Relaxed structures: amorphous SiO2/HfO2 with an oxide layer of 75% Ho and 25% Y

Each slab has the added oxide between SiO2 below and HfO2 above. Learned potentials melted, quenched and relaxed it. DFT then relaxed only its middle, for up to 12 steps.

A slab (Hf24Ho6O108Si24Y2), relaxed in r2SCAN:
164
Lattice="10.5 0 0 0 10.5 0 0 0 30" pbc="T T F"
O 2.996 5.014 5.472
O 5.246 6.572 5.813
O 5.366 3.873 5.873
Si 4.455 5.193 6.175
O 0.257 4.085 6.437
O 7.318 8.254 6.408
Si 1.819 4.564 6.54
O 7.016 1.911 6.612
O 10.146 8.079 6.762
Si 5.887 7.631 6.898
O 3.101 0.407 6.994
Si 5.922 2.995 7.133
O 2.465 3.141 7.061
O 1.563 6.036 7.203
Si 8.675 8.676 7.246
O 4.772 8.794 7.151
O 8.685 10.321 7.294
Si 8.118 1.306 7.646
Si 0.922 7.451 7.642
O 2.119 8.527 7.58
Si 3.167 1.871 7.741
Si 3.418 9.474 7.727
O 9.255 2.443 7.757
O 4.248 5.209 7.833
O 4.739 2.2 7.89
Si 10.026 3.853 7.89
O 6.521 4.073 8.224
O 9.201 5.213 8.291
O 6.17 6.789 8.271
Si 5.619 5.339 8.743
O 8.483 7.932 8.671
O 0.644 3.569 9.044
O 7.323 1.287 9.061
O 0.328 7.123 9.136
O 2.486 1.594 9.197
Si 9.276 6.598 9.19
O 3.622 9.763 9.329
O 7.003 9.334 10.1
Si 7.678 0.329 10.337
O 5.291 5.225 10.304
O 9.248 0.18 10.548
O 8.298 6.54 10.509
Si 0.995 3.891 10.65
Si 2.804 1.655 10.764
Si 7.42 7.951 10.853
O 1.196 5.474 11.018
O 2.373 3.172 11.134
O 4.369 1.444 11.17
Ho 3.44 9.169 11.26
O 5.954 7.481 11.406
O 2.04 0.436 11.534
O 6.899 0.942 11.636
O 10.349 3.234 11.575
Si 5.032 6.133 11.623
O 3.512 6.791 11.552
O 1.454 8.192 11.63
Si 1.855 6.638 11.97
O 8.39 8.474 12.059
Ho 0.052 10.067 12.064
Si 5.438 0.979 12.291
O 4.91 9.997 12.818
O 5.394 5.456 12.997
Si 9.927 2.865 13.113
O 9.849 1.258 13.338
O 8.544 3.613 13.376
O 1.72 6.338 13.517
O 5.452 2.006 13.554
Si 8.398 8.468 13.679
Ho 7.227 5.007 14.031
O 9.856 9.075 13.985
O 0.555 3.425 14.19
O 8.1 7.003 14.308
O 7.317 9.513 14.283
Hf 5.299 9.228 14.826
Si 5.64 1.83 15.156
O 3.426 8.606 15.269
Ho 9.425 0.265 15.399
O 7.219 1.844 15.522
O 1.048 0.214 15.553
O 4.91 0.455 15.622
Y 2.124 6.677 15.554
Si 0.772 3.445 15.789
O 4.964 3.068 15.944
O 3.661 5.31 16.032
O 7.719 4.929 16.127
O 2.301 2.955 16.189
O 0.668 4.957 16.432
O 6.121 8.297 16.351
O 10.111 2.442 16.471
Si 3.64 3.817 16.571
Ho 8.044 7.226 16.611
Hf 2.372 9.887 16.614
O 9.234 9.101 16.921
Hf 7.847 3.114 17.009
O 1.437 8.201 17.127
O 8.224 1.283 18.086
O 3.867 10.088 18.145
O 3.836 3.892 18.22
O 1.438 0.326 18.343
O 6.54 3.651 18.386
O 6.808 6.721 18.401
O 9.444 6.907 18.377
Y 5.44 8.604 18.437
O 9.113 3.605 18.528
Hf 10.266 1.685 18.627
O 4.129 6.859 18.567
Hf 10.434 8.744 18.596
Ho 0.131 5.081 18.674
Hf 5.458 5.274 18.925
O 1.168 3.057 19.147
O 9.791 10.411 19.417
O 1.679 8.602 19.818
O 7.088 8.987 19.776
O 1.763 5.478 19.933
Hf 2.894 10.363 19.865
Hf 2.84 3.571 20.035
Hf 7.894 0.307 20.058
Hf 8.137 6.948 20.088
Hf 2.907 7.069 20.135
Hf 7.822 3.484 20.177
O 3.566 1.721 20.388
O 6.726 1.828 20.424
O 9.377 1.983 20.538
O 6.773 5.258 20.45
O 9.344 5.263 20.537
O 9.555 8.308 20.531
O 4.173 8.815 20.516
O 4.189 5.158 20.554
O 2.959 0.01 22.198
O 8.21 0.01 22.187
O 2.96 3.489 22.196
O 8.211 3.487 22.188
O 2.973 6.999 22.193
O 8.224 6.999 22.183
O 0.24 0.001 22.393
O 5.488 0.001 22.392
O 0.24 3.494 22.394
O 5.489 3.494 22.392
O 0.251 6.997 22.384
O 5.499 6.998 22.381
Hf 4.372 1.748 22.684
Hf 9.624 1.746 22.677
Hf 4.384 5.247 22.674
Hf 9.636 5.245 22.67
Hf 4.384 8.748 22.676
Hf 9.636 8.748 22.668
Hf 6.967 -0.001 23.776
Hf 1.716 3.494 23.783
Hf 6.967 3.494 23.776
Hf 1.722 6.996 23.777
Hf 6.973 6.997 23.768
Hf 1.714 10.498 23.784
O 3.018 5.246 24.147
O 8.268 5.246 24.139
O 3.018 8.749 24.148
O 8.269 8.75 24.137
O 0.566 1.746 24.206
O 3.01 1.749 24.165
O 5.819 1.748 24.205
O 8.261 1.748 24.156
O 0.577 5.25 24.201
O 5.829 5.252 24.197
O 0.576 8.744 24.2
O 5.83 8.745 24.198

A slab (Hf24Ho6O108Si24Y2), relaxed in r2SCAN:
164
Lattice="10.5 0 0 0 10.5 0 0 0 29" pbc="T T F"
O 10.183 8.895 5.048
O 0.717 1.18 5.271
O 9.416 6.224 5.319
O 10.373 3.712 5.396
O 7.665 4.291 5.668
Si 0.645 10.102 5.743
O 4.187 0.811 5.766
O 5.076 3.48 5.811
Si 9.2 7.764 5.814
O 2.51 2.918 5.947
O 7.568 8.087 5.867
O 2.205 9.547 5.898
Si 9.216 4.729 5.972
Si 0.905 2.618 6.073
O 4.89 8.663 6.221
Si 3.995 2.358 6.34
Si 6.223 4.49 6.416
O 5.842 6.102 6.378
Si 3.746 9.859 6.439
Si 6.169 7.696 6.676
O 10.27 10.38 7.076
O 9.73 7.758 7.348
O 9.373 4.705 7.603
O 0.59 2.769 7.693
O 6.368 3.982 7.944
O 4.166 2.169 7.96
Si 9.988 9.17 8.09
O 3.679 10.112 8.059
O 6.127 0.39 8.241
O 6.428 7.874 8.3
Si 10.389 3.931 8.615
Si 4.596 0.791 8.722
O 0.977 9.071 8.71
O 8.571 9.499 8.767
O 4.988 5.846 9.042
Si 5.961 4.604 9.343
O 0.963 4.94 9.292
Si 7.332 10.467 9.295
Si 5.177 7.388 9.442
O 3.653 7.986 9.447
O 9.662 3.194 9.806
O 7.92 1.341 9.911
Si 2.092 8.542 9.859
O 7.365 5.04 10.042
O 5.075 3.654 10.25
O 4.487 1.073 10.291
O 1.349 7.219 10.53
O 6.47 9.787 10.527
Si 0.833 5.721 10.707
Si 9.031 2.1 10.818
O 2.268 9.699 10.916
O 5.715 7.239 11.02
Si 4.551 2.451 11.159
O 9.781 5.553 11.207
Si 8.315 4.854 11.321
O 10.083 1.152 11.501
O 2.949 2.684 11.488
O 8.299 3.273 11.812
O 1.749 5.028 11.884
Si 6.475 9.914 12.145
Ho 1.51 0.57 12.321
O 5.423 2.404 12.446
Si 6.588 7.081 12.389
O 7.599 5.795 12.475
O 7.363 8.515 12.517
Si 2.206 3.635 12.584
O 7.553 0.474 12.68
O 5.12 9.966 13.046
O 1.14 2.67 13.284
O 0.483 9.622 13.484
O 5.7 7.005 13.718
Ho 6.992 2.232 13.858
O 3.147 4.051 13.857
Ho 8.819 9.591 13.933
Y 3.642 6.215 13.965
O 3.05 0.859 14.147
O 9.851 7.446 14.075
O 2.042 7.479 14.152
Si 4.519 0.178 14.485
Si 0.721 8.303 14.453
O 8.567 3.521 14.633
O 5.455 1.359 15.008
Ho 9.451 5.499 14.964
Hf 2.211 2.56 15.246
O 8.369 0.813 15.271
O 7.538 8.825 15.503
O 0.594 4.013 15.57
O 4.457 9.57 15.705
O 0.805 1.323 15.797
O 4.544 6.111 15.806
Hf 9.602 2.345 15.902
O 7.579 5.85 15.875
Hf 6.224 7.252 15.928
O 0.495 8.844 15.94
O 2.785 3.249 17.037
Hf 7.772 10.142 17.076
O 9.315 3.541 17.51
O 6.193 0.827 17.649
O 9.361 1.018 17.567
O 6.304 3.614 17.593
O 9.606 6.124 17.574
Ho 0.671 10.184 17.587
O 2.736 0.566 17.667
Y 0.903 4.734 17.715
Ho 4.373 4.768 17.674
O 2.574 6.09 17.664
O 6.252 8.738 17.684
O 6.115 6.22 17.78
Hf 4.525 10.155 17.756
Hf 7.8 4.918 18.02
O 8.972 8.994 18.206
O 1.012 8.47 18.873
O 4.088 8.558 18.926
Hf 2.629 2.045 19.135
Hf 9.745 7.407 19.121
Hf 6.164 2.253 19.182
O 0.928 3.194 19.164
Hf 2.522 7.246 19.224
Hf 9.519 2.195 19.271
O 4.28 3.233 19.279
Hf 5.868 7.459 19.277
O 4.456 0.742 19.62
O 0.78 0.786 19.649
O 7.881 3.548 19.568
O 7.839 6.407 19.599
O 7.849 0.95 19.714
O 0.823 6.05 19.698
O 4.383 6.111 19.679
O 2.602 2.022 21.318
O 6.102 2.02 21.318
O 9.608 2.024 21.32
O 2.601 7.272 21.316
O 6.105 7.268 21.314
O 9.613 7.274 21.317
O 2.599 4.744 21.515
O 6.101 4.742 21.511
O 9.602 4.745 21.511
O 2.603 9.995 21.518
O 6.102 9.992 21.512
O 9.604 9.995 21.517
Hf 0.853 0.61 21.804
Hf 4.352 0.608 21.803
Hf 7.852 0.607 21.803
Hf 0.851 5.861 21.8
Hf 4.35 5.857 21.797
Hf 7.851 5.857 21.799
Hf 2.598 3.272 22.903
Hf 6.099 3.27 22.903
Hf 9.602 3.274 22.904
Hf 2.603 8.521 22.903
Hf 6.102 8.518 22.901
Hf 9.605 8.523 22.905
O 0.852 1.98 23.276
O 4.35 1.975 23.276
O 7.848 1.975 23.274
O 0.848 4.422 23.33
O 4.351 4.416 23.324
O 7.85 4.418 23.326
O 0.852 7.228 23.277
O 4.353 7.223 23.27
O 7.853 7.225 23.27
O 0.854 9.67 23.333
O 4.354 9.665 23.328
O 7.851 9.667 23.329

A slab (Hf24Ho6O108Si24Y2), relaxed in r2SCAN:
164
Lattice="10.5 0 0 0 10.5 0 0 0 29" pbc="T T F"
O 1.71 0.561 5.259
O 2.025 3.406 5.387
O 2.77 6.049 5.649
O 9.518 6.581 5.639
O 8.828 3.955 5.698
O 10.242 9.147 5.733
O 4.935 7.755 5.762
O 2.35 8.626 5.767
Si 1.447 2 5.98
O 10.325 1.927 6.103
Si 1.227 9.735 6.103
O 7.623 1.511 6.208
Si 3.375 7.465 6.218
O 7.717 8.217 6.314
Si 2.111 4.739 6.363
Si 9.323 7.994 6.421
Si 8.882 2.516 6.475
Si 9.522 5.212 6.482
Si 6.15 8.318 6.734
O 5.924 9.937 6.826
O 0.576 4.932 6.861
Si 6.875 0.625 7.374
O 2.175 1.933 7.437
O 3.033 4.495 7.659
O 1.116 10.161 7.692
O 8.635 5.38 7.849
O 3.365 7.484 7.843
O 9.944 7.774 7.928
O 8.842 2.826 8.073
O 5.944 7.46 8.114
O 8.086 10.448 8.219
O 5.98 1.523 8.366
Si 1.67 0.915 8.59
Si 8.258 4.146 8.825
Si 4.543 7.228 8.932
O 6.67 3.954 9.048
Si 3.238 4.442 9.246
O 0.603 1.883 9.354
Si 0.032 8.159 9.395
Si 5.707 2.655 9.511
O 4.163 3.155 9.484
O 4.107 5.796 9.614
O 2.646 0.175 9.674
O 1.611 8.233 9.688
Si 8.471 10.26 9.781
O 9.931 9.585 9.884
O 9.469 4.117 9.978
O 1.762 4.208 10
O 4.234 8.458 9.968
Si 0.399 3.285 10.173
O 7.357 9.155 10.19
Si 2.796 9.165 10.338
O 9.985 7.028 10.454
O 8.593 1.04 10.798
O 5.984 2.131 10.97
O 6.219 6.895 11.256
Si 6.892 8.364 11.495
O 0.142 2.685 11.688
Si 9.265 1.864 12.033
Si 9.739 7.12 12.033
O 2.683 9.176 11.951
O 4.753 4.711 12.31
O 8.334 7.997 12.277
O 5.96 9.352 12.32
O 8.211 3.113 12.483
Si 5.672 5.992 12.523
O 9.639 5.563 12.62
Ho 5.695 2.703 12.965
O 0.256 7.862 13.035
Si 8.519 4.532 13.249
O 7.137 5.399 13.216
O 9.554 0.95 13.329
O 5.019 6.915 13.668
Hf 2.769 8.531 13.83
O 3.743 2.612 13.9
Si 5.904 9.881 13.886
O 6.316 0.926 13.972
Ho 9.176 9.152 14.163
Ho 3.538 4.808 14.36
O 2.278 6.671 14.379
O 4.384 9.638 14.479
O 7.015 8.92 14.59
O 9.09 4.16 14.718
Y 0.227 5.968 14.895
O 8.92 7.168 15.063
O 1.731 9.627 15.071
O 5.428 4.749 15.218
Ho 6.783 6.727 15.24
O 1.567 3.914 15.318
Ho 2.797 1.49 15.376
Y 9.769 1.884 15.351
O 9.038 10.481 15.854
O 0.872 0.937 16.743
O 3.39 2.848 16.992
O 3.537 0.275 17.101
O 7.271 2.91 17.085
O 3.339 5.472 17.1
O 0.002 5.642 17.123
O 6.737 8.127 17.08
O 3.456 8.242 17.09
O 10.291 3.065 17.186
O 7.168 5.569 17.154
O 10.416 8.583 17.223
Ho 5.3 4.154 17.261
Hf 1.744 9.471 17.285
O 6.775 0.149 17.372
Hf 1.753 4.193 17.412
Hf 8.445 9.4 17.436
Hf 5.103 9.407 17.598
Hf 8.705 4.213 17.667
Hf 0.097 1.613 18.698
Hf 3.511 1.594 18.721
Hf 7.034 1.635 18.699
Hf 3.404 6.798 18.658
Hf 10.463 6.985 18.697
Hf 6.871 6.813 18.763
O 5.261 2.601 18.853
O 1.743 2.765 18.922
O 8.611 7.937 18.89
O 1.723 7.992 18.851
O 8.858 0.194 18.977
O 5.144 7.967 19.012
O 1.696 0.16 19.114
O 8.771 2.747 19.112
O 1.684 5.46 19.13
O 5.231 5.453 19.114
O 5.03 0.111 19.221
O 8.734 5.466 19.217
O 3.458 1.324 20.825
O 6.958 1.331 20.83
O 10.452 1.328 20.819
O 3.467 6.573 20.82
O 6.973 6.579 20.824
O 10.457 6.574 20.815
O 3.463 4.045 21.021
O 10.462 4.046 21.016
O 6.962 4.052 21.027
O 3.465 9.297 21.012
O 6.963 9.301 21.019
O 10.46 9.3 21.009
Hf 1.712 5.159 21.302
Hf 5.213 5.164 21.309
Hf 8.716 5.167 21.306
Hf 1.711 10.413 21.298
Hf 5.213 10.416 21.31
Hf 8.711 10.42 21.304
Hf 3.459 2.574 22.412
Hf 6.96 2.581 22.416
Hf 10.459 2.575 22.408
Hf 3.465 7.827 22.403
Hf 6.968 7.829 22.409
Hf 10.463 7.828 22.399
O 1.704 1.279 22.773
O 5.206 1.282 22.786
O 8.711 1.286 22.782
O 1.71 3.722 22.836
O 5.207 3.725 22.841
O 8.712 3.729 22.837
O 1.713 6.531 22.768
O 5.218 6.532 22.779
O 8.723 6.535 22.781
O 1.714 8.973 22.823
O 5.213 8.973 22.833
O 8.716 8.979 22.83

A slab (Hf24Ho6O108Si24Y2), relaxed in r2SCAN:
164
Lattice="10.5 0 0 0 10.5 0 0 0 29" pbc="T T F"
O 8.546 9.016 5.046
O 9.991 1.163 5.243
O 8.214 6.169 5.276
O 1.482 3.083 5.671
O 9.409 3.753 5.688
Si 7.879 7.685 5.809
Si 9.007 10.452 5.798
O 6.736 4.058 5.872
O 7.59 0.715 6.014
Si 10.462 2.546 6.032
O 2.165 5.665 5.955
O 6.249 7.796 5.965
Si 8.198 4.75 6.119
O 4.088 3.887 6.292
O 3.49 7.952 6.258
Si 2.477 4.132 6.439
O 5.176 10.099 6.481
Si 4.969 8.501 6.703
Si 5.566 3.624 6.92
Si 2.273 7.023 6.853
O 0.841 7.789 6.902
Si 6.334 0.602 7.033
O 9.816 9.944 7.122
O 5.664 2.043 7.233
O 8.616 7.689 7.247
O 10.492 2.224 7.615
Si 10.016 8.405 7.623
O 8.33 4.993 7.735
O 2.137 4.033 8.024
O 5.89 4.426 8.319
O 4.992 8.235 8.291
O 6.987 0.029 8.398
O 2.608 6.528 8.378
Si 7.31 4.896 8.999
Si 0.028 1.663 9.094
Si 3.639 7.667 9.088
O 10.441 8.479 9.2
O 0.952 0.37 9.284
O 2.671 8.951 9.297
O 8.986 1.453 9.423
Si 1.431 4.196 9.499
O 6.706 6.263 9.595
Si 7.548 0.853 9.734
O 0.228 5.324 9.674
Si 1.178 9.372 9.826
O 0.703 2.822 9.974
O 6.495 1.99 10.14
O 8.29 4.318 10.187
O 4.069 7.034 10.489
O 2.535 4.433 10.638
Si 9.508 5.271 10.775
O 6.586 8.492 10.754
Si 7.1 6.974 10.963
O 7.917 0.04 11.122
O 8.703 6.685 11.099
O 4.912 3.689 11.349
O 4.379 1.105 11.389
O 1.271 9.335 11.423
Si 5.576 2.195 11.499
Si 3.445 4.057 11.914
Si 4.405 6.785 12.02
Si 7.099 9.439 11.965
O 10.159 4.889 12.198
O 6.043 6.535 12.218
Ho 3.366 10.188 12.452
O 3.596 5.549 12.669
O 6.458 2.146 12.835
O 8.012 8.515 12.932
O 2.94 3.05 13.048
O 3.981 8.027 12.974
O 5.942 9.928 12.994
Ho 10.175 9.284 13.084
O 1.493 0.141 13.583
O 0.378 7.186 13.579
Si 10.356 5.616 13.659
O 9.162 0.242 14.167
Ho 6.019 8.007 14.319
Ho 7.253 0.908 14.351
O 1.159 4.928 14.387
O 9.051 5.402 14.541
Ho 2.35 6.857 14.736
O 3.648 0.284 14.864
Si 1.994 0.142 15.092
Y 2.477 3.425 15.057
O 3.636 5.12 15.674
O 4.236 7.775 15.657
O 1.606 9.207 15.729
O 6.417 9.603 15.747
O 6.645 6.497 15.852
O 1.601 1.444 16.023
O 6.346 1.678 16.323
Hf 4.876 0.305 16.514
Y 8.498 5.296 16.548
O 1.3 6.792 16.637
Hf 4.895 6.231 16.745
O 4.025 1.919 17.61
O 10.311 4.575 17.629
Ho 7.399 8.762 17.629
O 8.784 7.117 17.731
Hf 1.863 8.507 17.666
O 3.262 10.139 17.798
O 8.447 0.26 17.927
O 8.002 3.477 17.916
O 3.25 6.935 18.046
Hf 1.901 1.497 18.085
O 2.337 3.609 18.076
Hf 7.075 1.776 18.275
Hf 1.502 5.493 18.32
O 5.88 10.326 18.331
O 5.111 4.948 18.428
O 5.821 7.511 18.401
O 0.799 10.172 18.439
O 0.234 2.033 19.13
O 0.85 7.504 19.072
Hf 4.106 3.467 19.261
Hf 9.502 3.713 19.398
Hf 9.654 0.219 19.49
Hf 4.353 0.163 19.571
O 5.57 2.038 19.647
Hf 4.429 6.904 19.626
Hf 9.508 6.928 19.594
O 0.332 5.21 19.936
O 8.617 8.834 19.912
O 2.935 1.614 19.958
O 8.353 1.815 20.016
O 3.128 5.259 20.033
O 8.285 5.318 20.037
O 3.547 8.773 20.017
O 4.308 0.033 21.666
O 9.56 0.035 21.675
O 4.306 3.537 21.668
O 9.557 3.538 21.675
O 4.308 7.036 21.666
O 9.559 7.035 21.674
O 1.78 0.041 21.866
O 7.032 0.042 21.866
O 1.778 3.54 21.863
O 7.031 3.542 21.866
O 1.781 7.039 21.865
O 7.033 7.042 21.868
Hf 2.894 1.791 22.151
Hf 8.146 1.791 22.158
Hf 2.895 5.29 22.151
Hf 8.147 5.291 22.16
Hf 2.896 8.79 22.151
Hf 8.148 8.791 22.159
Hf 0.312 0.04 23.258
Hf 5.559 0.039 23.251
Hf 0.312 3.539 23.257
Hf 5.559 3.54 23.252
Hf 0.312 7.039 23.257
Hf 5.559 7.04 23.253
O 4.264 1.788 23.621
O 9.516 1.791 23.631
O 4.266 5.291 23.623
O 9.517 5.292 23.633
O 4.266 8.788 23.624
O 9.518 8.787 23.632
O 1.457 1.791 23.679
O 6.705 1.79 23.679
O 1.459 5.289 23.677
O 6.706 5.29 23.68
O 1.458 8.791 23.678
O 6.706 8.792 23.679

A slab (Hf24Ho6O108Si24Y2), relaxed in r2SCAN:
164
Lattice="10.5 0 0 0 10.5 0 0 0 29" pbc="T T F"
O 1.194 2.421 5.027
O 9.444 0.815 5.386
O 1.853 4.984 5.409
O 3.773 2.955 5.452
O 1.628 7.661 5.504
Si 2.246 3.444 5.744
O 3.962 6.274 5.731
O 5.391 8.342 5.66
O 7.312 9.922 5.685
O 5.031 0.62 5.801
Si 0.433 1.247 5.848
O 1.341 10.381 5.805
O 9.752 8.802 5.975
Si 2.404 6.354 6.099
O 6.418 5.698 6.231
Si 0.856 8.887 6.243
Si 8.786 10.09 6.238
Si 5.823 9.786 6.274
Si 4.861 2.137 6.359
O 6.269 3.005 6.371
Si 5.295 6.881 6.374
Si 6.443 4.4 7.223
O 2.088 3.343 7.343
O 0.125 1.775 7.352
O 2.34 6.485 7.728
O 1.108 8.76 7.84
O 4.353 1.982 7.91
O 5.719 9.681 7.903
O 8.699 10.322 7.853
O 5.27 7.155 7.976
O 5.158 4.375 8.219
Si 0.986 2.712 8.332
O 7.704 4.504 8.255
Si 1.553 7.498 8.742
Si 5.941 8.342 8.832
O 0.121 3.906 8.979
Si 4.452 3.147 9.094
O 0.266 6.582 9.136
O 7.554 8.345 9.168
Si 8.559 9.636 9.31
O 1.376 1.685 9.504
O 3.033 3.843 9.66
Si 7.725 4.458 9.901
Si 0.006 5.207 9.904
O 9.976 9.222 10.007
O 1.979 8.128 10.181
O 5.156 8.561 10.196
O 7.959 0.291 10.268
O 7.887 2.92 10.427
O 5.04 2.574 10.475
O 6.471 5.245 10.475
O 9.031 5.239 10.49
Si 0.756 9.018 10.982
Si 1.035 1.448 11.056
O 1.158 5.042 11.091
Si 8.333 1.575 11.189
Si 2.472 3.995 11.166
O 1.458 10.434 11.365
O 9.967 1.62 11.471
O 1.988 2.558 11.817
Si 5.106 8.813 11.797
O 3.404 4.854 12.141
Y 5.437 5.76 12.139
O 4.073 7.637 12.243
O 0.491 8.179 12.299
O 4.886 10.289 12.284
O 6.524 8.127 12.385
Y 5.279 1.873 12.54
Ho 2.148 6.829 12.501
O 7.596 1.314 12.61
O 6.032 3.938 13.279
O 8.703 4.267 13.711
O 7.03 6.172 13.893
Si 6.916 7.823 13.95
Ho 9.065 0.267 14.205
Si 7.188 4.549 14.247
O 0.732 3.491 14.306
O 0.698 0.464 14.389
O 3.976 2.138 14.486
O 2.696 6.689 14.508
O 8.175 8.595 14.528
Si 9.683 3.519 14.785
O 5.63 8.02 14.888
Hf 2.07 2.038 15.048
O 8.957 2.133 15.121
O 2.907 9.417 15.202
O 6.853 4.149 15.769
Ho 1.427 5.473 15.783
O 0.281 7.627 15.81
Hf 3.942 7.877 15.809
Hf 1.032 9.495 15.841
O 9.738 4.509 16.106
O 2.551 3.632 16.19
Ho 4.683 3.527 16.335
O 9.518 9.992 16.372
O 1.889 1.071 16.825
O 3.715 6.094 16.794
Ho 8.8 7.739 16.796
O 4.582 9.024 17.468
O 7.151 2.065 17.604
Hf 8.453 3.745 17.596
O 1.894 9.099 17.649
O 4.461 1.878 17.692
O 9.705 2.145 17.675
O 7.822 5.796 17.722
O 7.392 9.201 17.715
O 1.424 5.717 17.85
Hf 8.567 0.477 17.941
Hf 3.424 0.13 17.973
O 4.93 4.41 18.522
Hf 3.322 5.73 18.742
O 10.008 7.605 18.767
Ho 0.855 2.252 19.026
O 9.861 4.168 19.076
Hf 5.971 8.92 19.122
O 10.075 0.1 19.178
Hf 5.926 1.972 19.204
Hf 6.471 5.692 19.217
O 4.898 7.039 19.175
Hf 0.813 9.07 19.298
Hf 0.294 5.832 19.395
O 4.883 0.167 19.45
O 2.185 0.359 19.619
O 7.259 3.788 19.611
O 7.36 0.502 19.675
O 2.199 4.104 19.691
O 2.072 7.264 19.767
O 7.337 7.455 19.792
O 0.932 2.146 21.345
O 6.182 2.144 21.347
O 0.93 5.648 21.344
O 6.18 5.647 21.346
O 0.931 9.148 21.344
O 6.18 9.145 21.344
O 3.46 2.139 21.542
O 8.709 2.14 21.542
O 3.459 5.637 21.541
O 8.71 5.638 21.543
O 3.459 9.139 21.541
O 8.709 9.139 21.541
Hf 2.346 0.389 21.83
Hf 7.596 0.388 21.829
Hf 2.346 3.889 21.829
Hf 7.596 3.89 21.831
Hf 2.347 7.389 21.828
Hf 7.596 7.389 21.83
Hf 4.932 2.138 22.931
Hf 10.183 2.139 22.931
Hf 4.931 5.638 22.93
Hf 10.183 5.639 22.929
Hf 4.932 9.137 22.929
Hf 10.182 9.139 22.93
O 0.978 0.394 23.303
O 6.228 0.39 23.302
O 0.978 3.894 23.3
O 6.227 3.893 23.302
O 0.978 7.394 23.3
O 6.227 7.393 23.303
O 3.787 0.388 23.355
O 9.037 0.389 23.354
O 3.786 3.887 23.356
O 9.037 3.889 23.358
O 3.787 7.387 23.354
O 9.038 7.389 23.355

A slab (Hf24Ho6O108Si24Y2), relaxed in r2SCAN:
164
Lattice="10.5 0 0 0 10.5 0 0 0 29" pbc="T T F"
O 4.05 3.231 5.221
O 6.595 4.036 5.294
O 1.349 4.02 5.474
O 7.47 6.649 5.484
O 6.12 1.372 5.631
O 5.039 7.69 5.639
O 3.249 5.728 5.704
Si 5.555 2.891 5.806
O 6.96 9.418 5.841
O 9.084 4.483 5.893
Si 2.902 4.169 5.954
Si 7.578 5.099 6.058
Si 6.583 7.89 6.121
O 8.576 0.774 6.312
Si 0.034 3.964 6.458
Si 3.808 7.034 6.468
Si 7.029 0.372 6.567
O 2.605 8.134 6.578
O 0.008 2.388 6.846
O 0.534 10.145 6.81
Si 9.966 0.881 7.123
O 5.448 2.96 7.412
O 2.979 3.756 7.545
Si 1.488 8.949 7.464
O 0.316 5.029 7.65
O 6.995 5.216 7.594
O 6.71 7.757 7.745
O 4.504 6.445 7.842
O 0.514 7.755 8.02
O 6.599 0.377 8.191
Si 6.077 6.374 8.312
Si 4.164 3.02 8.369
O 2.411 9.719 8.549
O 9.461 0.794 8.652
Si 0.559 6.25 8.661
O 3.743 1.508 8.778
Si 7.877 0.577 9.282
O 1.981 5.992 9.398
Si 3.422 0.08 9.475
O 4.452 3.827 9.749
O 4.796 9.788 9.839
O 6.115 6.312 9.892
O 10.003 6.479 9.867
O 7.504 1.859 10.163
O 7.504 9.847 10.306
O 0.32 9.036 10.694
O 2.591 0.216 10.885
Si 2.517 6.198 10.906
O 3.762 7.241 10.864
Si 5.989 9.673 10.956
Si 10.396 7.497 11.07
Si 5.319 6.859 11.188
O 6.454 3.909 11.267
O 0.22 1.111 11.378
Si 4.745 4.087 11.36
Si 7.577 2.791 11.482
O 9.147 3.247 11.535
Si 1.101 10.26 11.477
O 3.063 4.865 11.616
O 6.042 8.197 11.664
O 1.295 6.899 11.793
O 9.097 7.421 11.994
O 5.67 0.143 12.184
O 5.276 5.616 12.22
Si 10.361 2.436 12.277
O 4.265 2.943 12.442
O 1.058 3.42 12.623
O 1.517 9.767 12.943
O 7.206 2.348 13.002
Ho 3.671 0.493 13.42
O 9.793 1.75 13.648
Si 8.892 7.47 13.592
Hf 2.769 3.758 13.669
Y 7.142 0.345 13.921
Ho 6.616 4.481 13.928
O 8.817 9.084 13.978
O 7.564 6.657 14.088
Ho 1.76 7.986 14.201
O 10.233 6.89 14.286
O 2.666 2.062 14.596
O 8.787 4.109 14.647
O 4.48 4.519 14.634
O 3.491 9.162 14.624
O 5.274 0.535 14.85
Si 9.333 2.607 14.971
O 2.055 5.507 14.982
O 8.193 1.578 15.543
O 6.971 9.097 15.742
O 4.899 7.234 15.781
O 0.147 2.925 15.88
Y 10.339 5.276 15.946
O 0.752 8.988 15.894
Hf 9.235 9.181 16.009
O 6.611 5.036 16.096
Hf 6.852 7.083 16.081
Hf 3.76 5.507 16.217
Hf 4.852 9.508 16.175
O 8.999 7.355 16.603
Ho 1.829 1.905 17.003
O 3.166 3.709 17.143
O 3.123 10.309 17.143
O 2.643 7.081 17.4
O 5.642 0.43 17.523
O 8.728 10.367 17.48
Ho 7.357 1.587 17.619
O 8.369 3.576 17.585
Hf 1.695 8.95 17.749
Hf 6.813 4.752 18.112
O 4.828 5.491 18.115
O 7.151 6.783 18.066
O 0.837 0.262 18.242
O 10.176 5.511 18.178
O 4.969 8.488 18.167
O 0.83 2.956 18.584
O 5.804 3.103 18.681
O 0.015 8.405 18.715
Hf 8.994 7.038 18.959
Hf 3.862 3.637 19.056
Hf 9.698 3.659 19.135
Hf 3.896 7.086 19.067
Ho 4.315 10.485 19.083
Hf 9.66 10.321 19.24
O 8.612 1.698 19.523
O 3.169 1.828 19.505
O 2.788 8.786 19.599
O 8.128 5.197 19.705
O 2.919 5.304 19.729
O 8.246 8.842 19.706
O 4.199 0.043 21.296
O 9.448 0.044 21.289
O 4.197 3.539 21.297
O 9.446 3.541 21.292
O 4.194 7.038 21.29
O 9.444 7.039 21.285
O 1.669 0.042 21.49
O 6.917 0.039 21.487
O 1.667 3.54 21.491
O 6.916 3.538 21.489
O 1.663 7.04 21.48
O 6.914 7.039 21.479
Hf 2.783 1.792 21.781
Hf 8.032 1.789 21.774
Hf 2.78 5.292 21.774
Hf 8.03 5.29 21.768
Hf 2.78 8.789 21.772
Hf 8.03 8.789 21.766
Hf 0.194 0.039 22.877
Hf 5.445 0.037 22.881
Hf 0.192 3.54 22.88
Hf 5.444 3.538 22.882
Hf 0.192 7.04 22.872
Hf 5.444 7.037 22.875
O 9.393 5.295 23.247
O 4.147 8.788 23.247
O 9.396 8.791 23.242
O 1.337 1.79 23.304
O 4.146 1.792 23.26
O 6.589 1.786 23.3
O 9.395 1.792 23.252
O 1.336 5.293 23.298
O 4.145 5.293 23.252
O 6.588 5.29 23.296
O 1.338 8.787 23.297
O 6.59 8.785 23.297
